Relaxed structures: Fdd2 Sr3As4(010) on P4mm BaTiO3(110)

2 cells of Sr3As4(010) on 4 of BaTiO3(110), with [10-1] along [001]; the film is strained by +3.1% and −1.1% in the plane and −0.7% along its normal. The learned potential PET-MAD placed the film on the substrate, for up to three pairs of terminations. DFT then relaxed up to 6 Å on each side of the interface, with the rest of the substrate held and the rest of the film rigid, and the same atoms of each slab alone.

The interface (40 As, 28 Ba, 84 O, 30 Sr and 28 Ti atoms), relaxed in r2SCAN+rVV10:
210
Lattice="-8.0758 0 0 -4.0379 -11.2463 0 0 0 56" pbc="T T F"
O -10.14 -9.851 7.319
O -6.102 -9.851 7.319
O -6.103 -4.228 7.319
O -2.065 -4.228 7.319
Ba -8.078 -5.628 8.341
Ba -4.04 -5.628 8.341
Ba -4.04 -0.005 8.341
Ba -0.002 -0.005 8.341
O -8.149 -8.318 8.502
O -4.111 -8.318 8.502
O -8.149 -2.695 8.502
O -4.111 -2.695 8.502
Ti -10.055 -8.654 8.583
Ti -6.017 -8.654 8.583
Ti -6.017 -3.031 8.583
Ti -1.979 -3.031 8.583
O -10.158 -6.893 9.826
O -6.12 -6.893 9.826
O -6.12 -1.27 9.826
O -2.082 -1.27 9.826
O -10.129 -9.79 9.99
O -6.091 -9.79 9.99
O -6.091 -4.167 9.99
O -2.053 -4.167 9.99
Ba -8.06 -8.456 11.339
Ba -4.022 -8.456 11.339
Ti -10.01 -5.704 11.296
Ti -5.972 -5.704 11.296
O -8.167 -5.634 11.294
O -4.129 -5.634 11.294
Ba -8.06 -2.833 11.339
Ba -4.022 -2.833 11.339
Ti -5.972 -0.081 11.296
Ti -1.935 -0.081 11.296
O -4.129 -0.011 11.294
O -0.091 -0.011 11.294
O -10.139 -9.841 12.722
O -6.101 -9.841 12.722
O -10.139 -7.029 12.722
O -6.101 -7.029 12.722
O -6.101 -4.217 12.722
O -2.063 -4.217 12.722
O -6.101 -1.406 12.722
O -2.063 -1.406 12.722
Ti -10.026 -8.435 14.128
O -8.161 -8.435 14.128
Ti -5.988 -8.435 14.128
O -4.123 -8.435 14.128
Ba -8.063 -5.623 14.128
Ba -4.025 -5.623 14.128
O -8.161 -2.812 14.128
Ti -5.988 -2.812 14.128
O -4.123 -2.812 14.128
Ti -1.951 -2.812 14.128
Ba -8.063 0 14.128
Ba -4.025 0 14.128
O -10.139 -9.841 15.533
O -6.101 -9.841 15.533
O -10.139 -7.029 15.533
O -6.101 -7.029 15.533
O -6.101 -4.217 15.533
O -2.063 -4.217 15.533
O -6.101 -1.406 15.533
O -2.063 -1.406 15.533
Ba -8.063 -8.435 16.939
Ba -4.025 -8.435 16.939
Ti -10.026 -5.623 16.939
O -8.161 -5.623 16.939
Ti -5.989 -5.623 16.939
O -4.123 -5.623 16.939
Ba -8.063 -2.812 16.939
Ba -4.025 -2.812 16.939
Ti -5.989 0 16.939
O -4.123 0 16.939
Ti -1.951 0 16.939
O -0.085 0 16.939
O -10.139 -9.841 18.345
O -6.101 -9.841 18.345
O -10.139 -7.029 18.345
O -6.101 -7.029 18.345
O -6.101 -4.217 18.345
O -2.063 -4.217 18.345
O -6.101 -1.406 18.345
O -2.063 -1.406 18.345
Ti -10.026 -8.435 19.751
O -8.161 -8.435 19.751
Ti -5.988 -8.435 19.751
O -4.123 -8.435 19.751
Ba -8.063 -5.623 19.751
Ba -4.025 -5.623 19.751
O -8.161 -2.812 19.751
Ti -5.988 -2.812 19.751
O -4.123 -2.812 19.751
Ti -1.951 -2.812 19.751
Ba -8.063 0 19.751
Ba -4.025 0 19.751
O -6.106 -9.798 21.13
O -10.145 -9.809 21.154
O -10.128 -6.987 21.193
O -6.106 -6.992 21.198
O -6.119 -4.188 21.177
O -2.07 -4.179 21.163
O -6.104 -1.403 21.218
O -2.066 -1.394 21.195
Ba -8.097 -8.431 22.514
Ba -4.005 -8.439 22.49
Ti -5.997 -5.626 22.512
O -8.187 -11.227 22.587
O -4.131 -11.229 22.596
Ti -10.008 -5.616 22.56
O -8.159 -5.565 22.596
O -4.146 -5.569 22.558
Ba -8.077 -2.773 22.583
Ba -4.015 -2.77 22.594
Ti -1.934 -0.055 22.596
Ti -5.982 -0.048 22.61
O -10.14 -9.776 23.928
O -6.133 -9.763 23.855
O -10.17 -6.839 24.037
O -6.099 -4.131 24.001
O -2.057 -4.084 23.964
O -6.133 -6.831 24.059
O -6.11 -1.258 24.129
O -2.113 -1.243 24.06
Ti -5.978 -8.489 25.116
O -4.113 -8.338 25.188
O -8.209 -8.25 25.236
Ti -10.06 -8.546 25.262
Ba -4.013 -5.593 25.298
Ti -6.056 -2.913 25.344
Ti -1.916 -2.876 25.414
O -8.144 -2.62 25.408
Ba -8.096 -5.63 25.48
Ba -8.057 -11.148 25.61
O -4.17 -2.701 25.579
Ba -4.058 -11.139 25.729
O -6.203 -9.468 26.567
O -10.106 -9.617 26.697
O -1.981 -4.141 26.667
O -6.286 -3.973 26.801
Sr -4.104 -3.581 28.066
As -2.149 -1.166 28.069
As -3.962 -6.747 28.296
Sr -8.151 -3.492 28.567
Sr -5.975 -9.044 28.79
Sr -10.198 -9.038 29.098
As -6.034 -1.107 29.105
As -0.25 -0.207 29.308
As -8.136 -6.697 29.431
As -2.304 -5.654 29.704
As -5.678 -2.94 30.74
Sr -5.352 -6.166 31.043
Sr -3.311 -0.801 30.966
As -7.828 -8.59 31.114
Sr -7.375 -0.757 32.342
As -3.667 -8.536 32.497
Sr -9.413 -6.309 32.5
As -1.633 -2.918 32.53
As -6.561 -5.69 33.916
As -4.542 -0.067 33.916
Sr -6.402 -8.968 33.953
As -4.163 -6.612 33.991
Sr -4.383 -3.345 33.953
As -2.144 -0.989 33.991
Sr -10.495 -9.15 35.384
As -8.232 -6.791 35.358
Sr -8.476 -3.527 35.384
As -6.213 -1.168 35.358
Sr -5.451 -6.345 36.936
Sr -3.432 -0.722 36.936
As -5.199 -9.614 36.957
As -3.18 -3.991 36.957
As -9.207 -9.432 38.331
As -7.188 -3.808 38.331
As -3.529 -8.512 38.401
Sr -9.428 -6.165 38.366
As -1.51 -2.889 38.401
Sr -7.409 -0.542 38.366
As -6.696 -5.74 39.807
As -4.677 -0.117 39.807
Sr -6.402 -9.114 39.854
Sr -4.383 -3.49 39.854
Sr -10.447 -9.108 41.35
Sr -8.428 -3.485 41.35
As -2.657 -5.736 41.403
As -0.638 -0.113 41.403
As -7.571 -8.502 42.802
Sr -5.392 -6.156 42.839
As -5.551 -2.878 42.802
Sr -3.373 -0.533 42.839
As -5.172 -9.424 42.878
As -3.153 -3.801 42.878
As -9.227 -9.615 44.229
As -7.208 -3.992 44.229
Sr -9.514 -6.338 44.269
Sr -7.495 -0.715 44.269
Sr -6.405 -9.124 45.805
Sr -4.386 -3.501 45.805
As -4.185 -6.759 45.865
As -2.166 -1.136 45.865
Sr -10.392 -8.998 47.135
Sr -8.373 -3.374 47.135
As -8.302 -6.64 47.187
As -6.283 -1.017 47.187
As -2.567 -5.743 47.473
As -0.548 -0.12 47.473
Sr -5.61 -6.061 48.568
Sr -3.591 -0.438 48.568
As -7.634 -8.516 48.663
As -5.615 -2.893 48.663

The strained slab of Fdd2 Sr3As4(010) alone (40 As and 30 Sr atoms), relaxed in r2SCAN+rVV10:
70
Lattice="-8.0758 0 0 -4.0379 -11.2463 0 0 0 33.6" pbc="T T F"
As -4.226 -6.64 6.528
As -2.208 -1.017 6.528
Sr -6.216 -9.074 6.615
Sr -4.197 -3.451 6.615
As -8.18 -6.646 7.659
As -6.161 -1.023 7.659
As -2.45 -5.712 7.941
As -0.431 -0.089 7.941
Sr -10.526 -8.869 8.034
Sr -8.507 -3.246 8.034
As -7.686 -8.503 9.305
As -5.667 -2.88 9.305
Sr -5.426 -6.222 9.405
Sr -3.407 -0.599 9.405
Sr -9.424 -6.297 10.858
Sr -7.405 -0.674 10.858
As -3.687 -8.513 10.958
As -1.668 -2.89 10.958
As -6.581 -5.643 12.335
As -4.562 -0.019 12.335
Sr -6.422 -8.92 12.372
As -4.183 -6.565 12.41
Sr -4.403 -3.297 12.372
As -2.164 -0.942 12.41
Sr -10.515 -9.103 13.803
As -8.252 -6.743 13.777
Sr -8.496 -3.48 13.803
As -6.233 -1.12 13.777
As -5.22 -9.567 15.377
Sr -5.471 -6.297 15.355
As -3.201 -3.943 15.377
Sr -3.452 -0.674 15.355
As -9.227 -9.384 16.75
As -3.549 -8.465 16.82
Sr -9.448 -6.118 16.785
As -7.208 -3.761 16.75
As -1.53 -2.842 16.82
Sr -7.429 -0.495 16.785
As -6.716 -5.693 18.226
As -4.697 -0.07 18.226
Sr -6.422 -9.066 18.273
Sr -4.403 -3.443 18.273
Sr -10.467 -9.061 19.769
As -2.677 -5.689 19.822
Sr -8.448 -3.438 19.769
As -0.658 -0.066 19.822
As -7.591 -8.454 21.221
As -5.572 -2.831 21.221
As -5.192 -9.376 21.297
Sr -5.412 -6.109 21.258
As -3.174 -3.753 21.297
Sr -3.393 -0.486 21.258
As -9.247 -9.568 22.648
As -7.228 -3.945 22.648
Sr -9.534 -6.29 22.688
Sr -7.515 -0.667 22.688
Sr -6.425 -9.076 24.224
Sr -4.406 -3.453 24.224
As -4.205 -6.712 24.285
As -2.186 -1.089 24.285
Sr -10.412 -8.95 25.553
As -8.322 -6.592 25.606
Sr -8.393 -3.327 25.553
As -6.303 -0.969 25.606
As -2.587 -5.695 25.892
As -0.568 -0.072 25.892
Sr -5.63 -6.014 26.987
Sr -3.611 -0.391 26.987
As -7.654 -8.469 27.082
As -5.635 -2.845 27.082
